Relaxed surfaces of KCoMn2O6 (Cmcm)

Miller indices refer to the conventional cell with roughly a = 8.5 Å, b = 4.9 Å, c = 12.7 Å. A slab's termination, or an adsorbate's site, needn't be the most stable one. Unless it was free, the lattice is the bulk crystal's, which may come from another functional.

A (001) slab (4 Co, 4 K, 8 Mn and 24 O atoms, net moment 24 μB), relaxed in r2SCAN+U:
40
Lattice="4.9105 0 0 -0.0131 8.4976 0 0 0 28.38" pbc="T T F"
K 3.208 5.611 8.066
O 4.097 1.421 9.988
O 1.638 2.844 9.995
O 4.093 4.265 10.009
O 1.614 5.674 10.02
O 4.068 7.051 10.012
O 1.639 8.476 10.001
Mn 2.463 1.417 10.944
Co 0.005 0.003 10.97
Mn 0.002 2.82 10.959
Co 2.448 4.245 11.001
Mn 4.9 5.66 11.025
Mn 2.437 7.095 11.013
O 0.826 1.429 11.939
O 3.277 2.815 11.949
O 3.271 0.009 11.958
O 0.805 4.236 11.975
O 3.275 5.677 11.997
O 0.806 7.082 11.983
K 1.681 2.908 14.173
K 4.13 7.157 14.207
O 0.826 1.428 16.383
O 3.268 2.834 16.397
O 0.809 4.257 16.422
O 3.274 5.677 16.441
O 0.815 7.064 16.431
O 3.253 8.485 16.405
Mn 2.451 1.412 17.355
Mn 4.898 2.847 17.367
Co 2.454 4.252 17.41
Mn 0.001 5.666 17.436
Mn 2.45 7.069 17.421
Co 4.896 8.494 17.379
O 1.644 0.017 18.371
O 4.076 1.425 18.36
O 1.619 2.803 18.368
O 4.101 4.227 18.379
O 1.635 5.669 18.392
O 4.087 7.092 18.385
K 0.759 1.362 20.314

A (001) slab (2 Co, 2 K, 4 Mn and 12 O atoms, net moment 11.5 μB), relaxed in r2SCAN+U with the first 7 atoms held:
20
Lattice="4.9039 0 0 -2.452 4.2545 0 0 0 26.1577" pbc="T T F"
K 3.364 0 11.968
O 1.65 0 14.19
O 4.081 1.423 14.192
O 1.629 2.831 14.192
Co 0 0 15.173
Mn 2.452 1.421 15.173
Mn 0 2.834 15.173
O 3.31 0 7.935
O 0.846 1.411 7.932
O -1.606 2.844 7.932
Co 0.036 0 8.876
Mn 2.483 1.42 8.857
Mn 0.031 2.834 8.857
O 1.675 0 9.866
O -0.785 1.419 9.862
O 1.667 2.835 9.862
O 3.263 0 16.183
O 0.818 1.422 16.177
O 3.27 2.832 16.177
K 1.564 0 18.164
